Relaxed structures from a DFT study of atomic Ni adsorbed on Al/Ni-terminated NiAl(110) precovered with 7.5 AlCl per nm²

They can include metastable forms and reference structures, such as a clean host or a free molecule. Learned potentials proposed many of the starting structures, and made any amorphous part.

A slab (Al39Cl7Ni33), relaxed in rev-vdW-DF2 with the first 32 atoms held:
79
Lattice="9.9787 0 0 -3.3262 9.408 0 0 0 22.5" pbc="T T F"
Ni 0 0 6
Al 2.495 0 6
Ni 4.989 0 6
Al 7.484 0 6
Al -0.832 2.352 6
Ni 1.663 2.352 6
Al 4.158 2.352 6
Ni 6.652 2.352 6
Ni -1.663 4.704 6
Al 0.832 4.704 6
Ni 3.326 4.704 6
Al 5.821 4.704 6
Al -2.495 7.056 6
Ni 0 7.056 6
Al 2.495 7.056 6
Ni 4.989 7.056 6
Al 0.832 1.176 8.037
Ni 3.326 1.176 8.037
Al 5.821 1.176 8.037
Ni 8.316 1.176 8.037
Ni 0 3.528 8.037
Al 2.495 3.528 8.037
Ni 4.989 3.528 8.037
Al 7.484 3.528 8.037
Al -0.832 5.88 8.037
Ni 1.663 5.88 8.037
Al 4.158 5.88 8.037
Ni 6.653 5.88 8.037
Ni -1.663 8.232 8.037
Al 0.832 8.232 8.037
Ni 3.326 8.232 8.037
Al 5.821 8.232 8.037
Ni 6.675 2.371 10.036
Al 0.825 4.711 10.023
Ni 3.303 4.698 10.036
Al 2.491 7.08 10.047
Ni 4.995 7.059 10.048
Al 2.515 0.012 10.081
Ni 5.013 0.023 10.065
Al 9.149 2.327 10.072
Ni 1.679 2.355 10.067
Al 4.169 2.371 10.103
Al 5.806 4.684 10.088
Ni 8.302 4.688 10.059
Ni -0.036 7.042 10.069
Al 7.472 7.031 10.097
Ni -3.301 9.397 10.092
Al 4.178 9.406 10.09
Al 5.91 1.181 12.022
Ni 0.022 3.554 11.986
Ni 1.64 5.892 12.019
Al 4.098 5.89 11.996
Al 0.8 8.245 12.037
Al 0.941 1.195 12.08
Al 7.512 3.524 12.142
Ni -1.649 8.2 12.142
Al 5.759 8.192 12.068
Ni 3.483 1.193 12.22
Al 2.465 3.561 12.161
Al -0.821 5.83 12.162
Ni 6.546 5.811 12.194
Ni 3.235 8.208 12.244
Ni 8.392 1.197 12.251
Ni 4.973 3.521 12.293
Al -0.421 2.43 14.013
Al 2.309 6.965 14.039
Al 7.392 7.054 14.021
Ni -3.235 9.359 13.963
Al 2.484 0.086 14.134
Al 4.126 9.389 14.119
Al 4.455 2.223 14.199
Al 5.472 4.859 14.172
Cl 0.682 7.824 15.449
Cl 6.138 1.289 15.548
Cl 3.584 5.769 15.524
Cl 2.901 1.764 15.82
Cl 6.969 5.659 15.809
Cl 5.481 8.81 15.844
Cl -0.536 3.199 15.99

A slab (Al39Cl7Ni33), relaxed in rev-vdW-DF2 with the first 32 atoms held:
79
Lattice="9.9787 0 0 -3.3262 9.408 0 0 0 22.5" pbc="T T F"
Ni 0 0 6
Al 2.495 0 6
Ni 4.989 0 6
Al 7.484 0 6
Al -0.832 2.352 6
Ni 1.663 2.352 6
Al 4.158 2.352 6
Ni 6.652 2.352 6
Ni -1.663 4.704 6
Al 0.832 4.704 6
Ni 3.326 4.704 6
Al 5.821 4.704 6
Al -2.495 7.056 6
Ni 0 7.056 6
Al 2.495 7.056 6
Ni 4.989 7.056 6
Al 0.832 1.176 8.037
Ni 3.326 1.176 8.037
Al 5.821 1.176 8.037
Ni 8.316 1.176 8.037
Ni 0 3.528 8.037
Al 2.495 3.528 8.037
Ni 4.989 3.528 8.037
Al 7.484 3.528 8.037
Al -0.832 5.88 8.037
Ni 1.663 5.88 8.037
Al 4.158 5.88 8.037
Ni 6.653 5.88 8.037
Ni -1.663 8.232 8.037
Al 0.832 8.232 8.037
Ni 3.326 8.232 8.037
Al 5.821 8.232 8.037
Ni 6.679 2.352 10.036
Al 5.815 4.693 10.027
Al 7.473 7.078 10.04
Ni 0.006 0.029 10.081
Al 2.498 0.022 10.112
Al 4.155 2.333 10.051
Al -0.817 2.379 10.073
Ni 1.681 2.38 10.066
Al 0.833 4.731 10.089
Ni 3.321 4.693 10.075
Ni 8.305 4.696 10.055
Al 2.479 7.037 10.138
Ni 4.949 7.02 10.063
Ni 0.009 7.113 10.056
Ni 1.647 9.374 10.071
Al 4.148 9.386 10.063
Al 0.896 1.212 12.049
Al 5.859 1.171 11.992
Ni 5.014 3.51 12.002
Ni 6.628 5.847 12.009
Al -0.881 5.929 11.98
Al 5.749 8.178 12.006
Ni 8.331 1.214 12.08
Al 2.477 3.553 12.129
Ni -0.075 3.615 12.17
Al 7.443 3.556 12.204
Al 4.182 5.818 12.166
Ni -1.752 8.197 12.199
Al 0.774 8.273 12.16
Ni 3.446 1.314 12.277
Ni 1.601 5.84 12.335
Ni 3.286 8.216 12.267
Ni 6.567 9.351 13.923
Al 7.472 0.122 14.034
Al 7.304 6.886 14.016
Al 2.359 0.202 14.07
Al -0.462 2.224 14.052
Al 4.521 2.46 14.105
Al 2.499 7.028 14.121
Al 0.483 4.871 14.155
Cl 6.229 1.309 15.521
Cl -1.164 5.976 15.485
Cl 4.013 3.807 15.687
Cl 6.032 7.798 15.652
Cl 0.535 3.297 15.859
Cl 2.906 0.118 16.134
Cl 2.417 7.063 16.247

A slab (Al39Cl7Ni33), relaxed in rev-vdW-DF2 with the first 32 atoms held:
79
Lattice="9.9787 0 0 -3.3262 9.408 0 0 0 22.5" pbc="T T F"
Ni 0 0 6
Al 2.495 0 6
Ni 4.989 0 6
Al 7.484 0 6
Al -0.832 2.352 6
Ni 1.663 2.352 6
Al 4.158 2.352 6
Ni 6.652 2.352 6
Ni -1.663 4.704 6
Al 0.832 4.704 6
Ni 3.326 4.704 6
Al 5.821 4.704 6
Al -2.495 7.056 6
Ni 0 7.056 6
Al 2.495 7.056 6
Ni 4.989 7.056 6
Al 0.832 1.176 8.037
Ni 3.326 1.176 8.037
Al 5.821 1.176 8.037
Ni 8.316 1.176 8.037
Ni 0 3.528 8.037
Al 2.495 3.528 8.037
Ni 4.989 3.528 8.037
Al 7.484 3.528 8.037
Al -0.832 5.88 8.037
Ni 1.663 5.88 8.037
Al 4.158 5.88 8.037
Ni 6.653 5.88 8.037
Ni -1.663 8.232 8.037
Al 0.832 8.232 8.037
Ni 3.326 8.232 8.037
Al 5.821 8.232 8.037
Al -0.829 2.345 10.04
Al 0.834 4.717 10.006
Ni 3.323 4.676 10.049
Al 2.484 7.058 10.028
Ni 5.005 0.005 10.122
Al 7.488 0.003 10.109
Ni 1.691 2.361 10.051
Al 4.178 2.353 10.08
Ni 6.669 2.354 10.102
Al 5.826 4.702 10.075
Ni 8.308 4.717 10.064
Ni -0.021 7.045 10.065
Al 7.476 7.041 10.109
Ni 4.997 7.074 10.06
Al -0.822 9.404 10.073
Ni 6.658 9.382 10.067
Al 0.888 1.212 12.008
Ni 0.024 3.59 11.953
Ni 1.629 5.867 12.011
Al 4.124 5.862 11.994
Ni 3.404 1.187 12.148
Al 5.897 1.156 12.101
Al 7.512 3.554 12.13
Al 0.758 8.234 12.109
Al 5.744 8.203 12.08
Ni 8.412 1.338 12.193
Al 2.455 3.56 12.19
Ni 4.932 3.583 12.176
Al -0.82 5.859 12.181
Ni 3.173 8.069 12.177
Ni -1.668 8.203 12.172
Ni 6.625 5.81 12.259
Ni 9.945 0.073 13.922
Al 4.123 9.348 13.905
Al -0.304 2.495 14.025
Al 2.283 0.291 14.082
Al 4.431 2.228 14.062
Al 2.372 6.832 14.058
Al 7.374 7.179 14.095
Al 5.652 4.834 14.17
Cl 3.885 5.733 15.466
Cl 6.025 3.126 15.644
Cl 1.009 7.55 15.594
Cl 3.19 1.49 15.862
Cl -0.288 3.477 15.904
Cl 5.107 9.296 15.871
Cl 7.309 6.271 16.057

A slab (Al39Cl7Ni33), relaxed in rev-vdW-DF2 with the first 32 atoms held:
79
Lattice="9.9787 0 0 -3.3262 9.408 0 0 0 22.5" pbc="T T F"
Ni 0 0 6
Al 2.495 0 6
Ni 4.989 0 6
Al 7.484 0 6
Al -0.832 2.352 6
Ni 1.663 2.352 6
Al 4.158 2.352 6
Ni 6.652 2.352 6
Ni -1.663 4.704 6
Al 0.832 4.704 6
Ni 3.326 4.704 6
Al 5.821 4.704 6
Al -2.495 7.056 6
Ni 0 7.056 6
Al 2.495 7.056 6
Ni 4.989 7.056 6
Al 0.832 1.176 8.037
Ni 3.326 1.176 8.037
Al 5.821 1.176 8.037
Ni 8.316 1.176 8.037
Ni 0 3.528 8.037
Al 2.495 3.528 8.037
Ni 4.989 3.528 8.037
Al 7.484 3.528 8.037
Al -0.832 5.88 8.037
Ni 1.663 5.88 8.037
Al 4.158 5.88 8.037
Ni 6.653 5.88 8.037
Ni -1.663 8.232 8.037
Al 0.832 8.232 8.037
Ni 3.326 8.232 8.037
Al 5.821 8.232 8.037
Al 9.152 2.325 10.045
Ni 6.682 2.358 10.03
Ni 3.305 4.688 10.046
Ni 4.989 7.045 10.046
Al 2.515 0.023 10.088
Ni 5.014 0.01 10.052
Ni 1.677 2.358 10.06
Al 4.176 2.36 10.098
Al 0.834 4.72 10.057
Al 5.812 4.675 10.089
Ni 8.305 4.691 10.063
Ni -0.032 7.045 10.082
Al 7.473 7.041 10.095
Al 2.486 7.06 10.072
Ni -3.292 9.401 10.079
Al 4.181 9.39 10.078
Al 5.901 1.187 12.016
Ni 0.003 3.507 11.982
Al 4.098 5.893 11.999
Al 0.85 8.231 12.024
Ni 8.391 1.139 12.117
Al 2.522 3.501 12.104
Al -0.886 5.867 12.084
Al 5.808 8.172 12.067
Al 0.873 1.249 12.159
Ni 3.479 1.158 12.234
Al 7.542 3.482 12.165
Ni 6.53 5.791 12.19
Ni 1.64 5.86 12.223
Ni -1.613 8.305 12.158
Ni 5.011 3.525 12.297
Ni 3.313 8.267 12.251
Al 0.648 4.554 13.936
Al 7.51 6.974 14
Ni -3.176 9.225 13.991
Al 7.528 0.111 14.102
Al 2.436 7.078 14.097
Al 4.428 2.25 14.187
Al 5.484 4.888 14.187
Al -0.722 9.368 14.161
Cl 6.179 1.416 15.525
Cl 0.797 7.968 15.525
Cl 3.779 5.944 15.596
Cl 2.849 1.694 15.785
Cl 7.06 5.561 15.8
Cl 5.58 9.073 15.862
Cl 0.427 4.295 16.026
